Relaxed structures from a DFT study of the aqueous cleavage of the Sn-O bond of Sn(OH)3-OSi(OH)3 (a cluster model of a silicate of Sn) by HF with H3O⁺; 3 further explicit waters, its parts already together

They can include metastable forms and fragments. Learned potentials proposed many of the starting structures.

The reactants' complex (1 F, 16 H, 11 O, 1 Si and 1 Sn atoms, charge +1, singlet), relaxed in B3LYP-D4 in a continuum of water:
30
pbc="F F F"
O 0.349 1.612 2.615
Si -0.297 1.699 1.097
O 0.28 2.999 0.263
O -1.921 1.849 1.156
O 0.259 0.402 0.361
Sn 0.122 -1.208 -0.766
O 0.397 -2.676 -2.086
O -1.583 -1.906 0.118
O 1.912 -0.326 -1.714
F -3.024 -0.583 1.488
O 0.753 2.044 -2.315
O -1.007 0.04 -2.186
O 1.429 -2.092 0.69
O 1.291 -1.013 3.032
H 0.001 2.175 3.323
H -0.035 3.893 0.466
H -2.43 1.031 1.354
H -2.405 -1.164 0.882
H -2.084 -2.531 -0.431
H 2.243 -0.808 -2.492
H 0.947 -0.094 2.963
H 1.72 0.606 -2.01
H 0.632 2.567 -1.488
H -0.5 0.872 -2.413
H -0.161 -3.443 -1.876
H 0.933 2.676 -3.027
H 1.396 -3.061 0.766
H 1.358 -1.692 1.632
H -1.246 -0.393 -3.024
H 0.674 -1.474 3.622

The products' complex (1 F, 16 H, 11 O, 1 Si and 1 Sn atoms, charge +1, singlet), relaxed in B3LYP-D4 in a continuum of water:
30
pbc="F F F"
O 1.867 0.115 -2.637
Si 2.041 -1.194 -1.692
O 3.25 -2.017 -2.415
O 0.66 -2.05 -1.562
O 2.409 -0.792 -0.125
Sn -1.524 -0.502 1.066
O -1.521 -0.857 3.242
O -2.171 1.361 1.413
O -1.51 -0.165 -1.077
F -3.336 -1.324 0.965
O -0.039 2.868 0.658
O -0.534 -2.235 0.82
O 0.456 0.332 1.312
O -0.099 1.877 -1.856
H 1.197 0.793 -2.379
H 3.508 -2.882 -2.06
H 0.297 -2.261 -0.657
H -0.738 -1.316 3.596
H -3.097 1.472 1.144
H -1.05 -0.889 -1.553
H -0.472 2.471 -2.525
H 0.211 3.694 1.1
H -0.948 2.633 0.964
H -1.129 -2.999 0.887
H -1.656 -0.067 3.797
H -1.043 0.683 -1.387
H 1.203 -0.107 0.813
H 0.499 1.308 1.116
H 3.258 -0.362 0.062
H 0.008 2.411 -1.03

An intermediate (1 F, 16 H, 11 O, 1 Si and 1 Sn atoms, charge +1, singlet), relaxed in B3LYP-D4 in a continuum of water:
30
pbc="F F F"
O -0.246 -3.119 -0.404
Si 0.748 -1.823 -0.615
O 1.16 -1.589 -2.18
O 2.185 -2.067 0.154
O -0.04 -0.563 0.001
Sn -0.781 1.16 -0.674
O 1.236 1.963 -0.621
O -1.549 2.947 -1.091
O -1.048 1.646 1.395
F -0.475 0.595 -2.588
O -2.902 -2.306 -0.589
O 2.826 0.575 0.939
O -2.728 0.257 -0.621
O 0.904 0.941 2.886
H 0.006 -3.987 -0.758
H 0.646 -0.889 -2.631
H 2.196 -2.604 0.962
H 1.679 0.834 2.285
H -1.623 3.081 -2.05
H -0.267 1.395 2.021
H 1.304 2.915 -0.432
H -3.401 -2.605 0.188
H -2.002 -2.694 -0.488
H 3.763 0.818 1.012
H 1.898 1.481 -0.027
H 2.801 -0.376 0.689
H -3.379 0.6 -1.258
H -2.794 -0.769 -0.616
H 1.166 1.611 3.537
H -1.287 2.571 1.576

An intermediate (1 F, 16 H, 11 O, 1 Si and 1 Sn atoms, charge +1, singlet), relaxed in B3LYP-D4 in a continuum of water:
30
pbc="F F F"
O 1.14 3.017 -0.443
Si 0.194 1.974 0.367
O -1.371 2.25 0.024
O 0.584 2.08 1.935
O 0.481 0.391 -0.125
Sn -0.83 -1.378 -0.249
O -1.237 -0.867 -2.296
O -0.385 -1.73 1.846
O 0.847 -2.338 -0.784
F -1.982 -3.002 -0.323
O 1.666 -0.334 2.679
O 2.773 -0.727 0.167
O -2.322 -0.169 0.347
O -1.773 1.611 -2.739
H 0.962 3.201 -1.379
H -1.94 1.442 0.191
H 0.987 1.279 2.353
H -1.752 2.04 -1.857
H 0.404 -1.22 2.224
H 2.351 -1.535 -0.217
H -1.463 0.115 -2.495
H -1.139 -1.559 2.437
H 2.083 -0.547 3.528
H 2.336 -0.507 1.981
H -0.553 -1.147 -2.929
H 3.534 -0.506 -0.392
H -3.153 -0.382 -0.11
H 1.453 0.076 -0.063
H -2.669 1.761 -3.08
H 0.774 -3.289 -0.598
